Relaxed surfaces of InAl3P4 (I-42m)

Miller indices refer to the conventional cell with roughly a = 5.6 Å, c = 11.1 Å. A slab's termination, or an adsorbate's site, needn't be the most stable one. Unless it was free, the lattice is the bulk crystal's, which may come from another functional.

A (110) slab (9 Al, 3 In and 12 P atoms), relaxed in r2SCAN with the first 8 atoms held:
24
Lattice="6.8269 0 0 -2.2629 6.4409 0 0 0 24.3143" pbc="T T F"
Al 0 0 11.117
P -0.108 2.364 11.117
In 2.282 3.22 11.117
P 2.297 5.759 11.117
P -1.076 5.6 12.984
Al 3.413 0 13.091
Al -1.131 3.22 13.091
P 3.469 2.379 13.197
P -0.095 2.624 7.027
P 2.057 5.661 7.027
In 6.539 0.204 7.56
Al 1.967 3.444 7.626
P 3.489 2.365 9.017
Al -1.101 3.207 9.087
Al 1.174 6.417 9.087
P -1.048 5.58 9.262
P 0.045 2.517 15.044
P 2.204 5.564 15.044
Al 2.321 3.193 15.148
In -2.235 6.421 15.141
Al 3.101 0.193 16.609
Al 5.41 3.452 16.609
P 3.364 2.454 17.14
P -1.141 5.646 17.333

A (102) slab (18 Al, 6 In and 24 P atoms), relaxed in r2SCAN:
48
Lattice="5.5819 0 0 0 15.7715 0 0 0 24.3925" pbc="T T F"
P 1.52 7.894 6.978
P 1.231 4.061 7.084
P 1.299 15.628 7.107
P 1.347 11.793 7.169
In 2.499 1.978 7.656
Al 2.479 5.914 7.707
Al 2.495 9.862 7.708
Al 2.476 13.736 7.746
In 0.1 7.881 9.112
Al 0.098 15.743 9.136
Al 0.103 3.929 9.162
Al 0.087 11.81 9.163
P 4.34 13.784 9.151
P 4.37 1.945 9.343
P 4.219 5.806 9.271
P 4.204 9.94 9.277
P 1.56 3.93 11.084
P 1.384 0.081 11.162
Al 2.885 1.942 11.238
Al 2.878 5.903 11.244
P 1.392 11.71 11.186
P 1.531 7.854 11.259
Al 2.866 9.831 11.261
In 2.872 13.785 11.257
In 0.081 3.912 13.135
Al 0.075 7.867 13.131
P 4.322 9.843 13.134
Al 0.087 11.794 13.149
P 4.175 1.845 13.23
P 4.183 5.988 13.206
Al 0.094 15.755 13.154
P 4.351 13.767 13.309
P 1.579 15.753 15.049
P 1.413 7.757 15.116
P 1.428 11.892 15.122
P 1.549 3.913 15.241
Al 2.878 5.888 15.229
Al 2.894 13.768 15.23
Al 2.889 1.955 15.256
In 2.891 9.816 15.281
Al 5.267 3.961 16.647
Al 5.286 7.836 16.685
Al 5.269 11.784 16.686
In 5.29 15.719 16.736
P 4.138 5.905 17.224
P 4.09 2.07 17.286
P 4.022 13.636 17.309
P 4.311 9.803 17.414

A (103) slab (24 Al, 8 In and 32 P atoms), relaxed in r2SCAN:
64
Lattice="5.5819 0 0 0 20.113 0 0 0 26.7072" pbc="T T F"
P 3.968 4.968 7.384
Al 4.861 2.858 7.873
P 3.852 8.792 8.106
P 2.236 14.399 8.086
P 1.63 18.696 8.122
Al 5.066 6.778 8.334
In 3.124 0.729 8.445
Al 2.794 16.711 8.523
P 1.303 2.643 9.018
In 4.977 10.854 8.956
P 3.882 13.255 9.239
Al 2.64 4.596 9.3
Al 0.32 14.603 9.625
P 1.367 6.598 9.71
P 4.693 16.635 9.836
Al 2.649 8.557 10.136
Al 0.377 18.631 10.148
P 4.407 0.262 10.674
P 1.332 10.516 10.677
Al 0.048 2.239 10.989
P 4.071 4.117 11.227
Al 2.732 12.436 11.193
P 1.391 14.254 11.677
In 5.466 6.17 11.757
In 3.043 16.252 11.849
P 3.98 8.241 12.143
P 1.52 18.249 12.2
Al 3.002 20.058 12.549
Al 5.508 10.023 12.602
P 1.588 1.894 12.769
P 4.237 11.993 12.971
Al 2.795 3.844 13.174
Al 0.004 13.906 13.533
P 1.446 5.757 13.737
P 4.379 15.857 13.938
Al 2.718 7.728 14.105
Al 0.211 17.806 14.158
P 4.311 19.615 14.507
P 1.189 9.509 14.564
In 0.252 1.499 14.858
In 2.675 11.58 14.95
P 4.182 3.496 15.03
Al 5.523 5.314 15.514
P 1.28 13.633 15.48
Al 2.838 15.512 15.718
P 4.123 7.235 16.03
P 1.616 17.489 16.033
Al 5.44 9.193 16.571
Al 3.168 19.233 16.56
P 1.902 1.115 16.872
P 4.158 11.152 16.997
Al 3.111 3.148 17.082
Al 5.431 13.154 17.407
P 1.091 4.495 17.468
P 4.094 15.107 17.689
In 2.186 6.896 17.751
Al 0.003 1.039 18.185
In 0.333 17.021 18.262
Al 2.275 10.972 18.373
P 5.027 3.351 18.621
P 1.061 8.958 18.601
P 4.421 19.168 18.585
Al 2.07 14.892 18.834
P 1.177 12.782 19.323

A (211) slab (15 Al, 5 In and 20 P atoms), relaxed in r2SCAN with the first 14 atoms held:
40
Lattice="6.8269 0 0 -0.0191 10.4366 0 0 0 26.1684" pbc="T T F"
P 5.732 3.054 11.043
Al 6.808 8.944 11.433
P 4.541 9.575 11.691
Al 5.676 5.216 12.042
P 3.45 5.955 12.459
In 4.545 1.489 12.651
P 2.155 2.281 12.975
Al 3.394 8.197 13.26
P 1.168 9.017 13.479
Al 2.263 4.47 13.869
P -0.004 5.101 14.127
Al 1.131 0.742 14.478
P 5.732 1.481 14.895
In 6.808 7.451 15.087
P 5.531 4.548 7.389
P 4.262 0.77 7.927
Al 0.601 3.374 7.855
In 6.727 0.806 8.029
P 3.373 7.603 8.403
Al 5.303 6.419 8.719
Al 4.517 2.929 8.866
P 2.32 3.676 9.38
Al 3.484 9.679 9.527
P 1.212 10.374 10.036
In 2.322 6.099 10.128
P 6.726 6.754 10.572
Al 1.138 2.196 10.842
P 4.445 8.318 15.304
Al 5.701 3.715 15.74
P 3.501 4.613 15.976
Al 4.561 10.386 16.38
P 2.256 0.694 16.645
Al 3.63 6.849 16.894
In 1.888 3.155 17.221
P 1.39 7.403 17.311
Al 0.76 9.584 17.64
P 6.46 3.793 18.027
Al 6.533 6.108 18.173
P 5.458 9.678 18.506
P 4.839 7.524 18.85
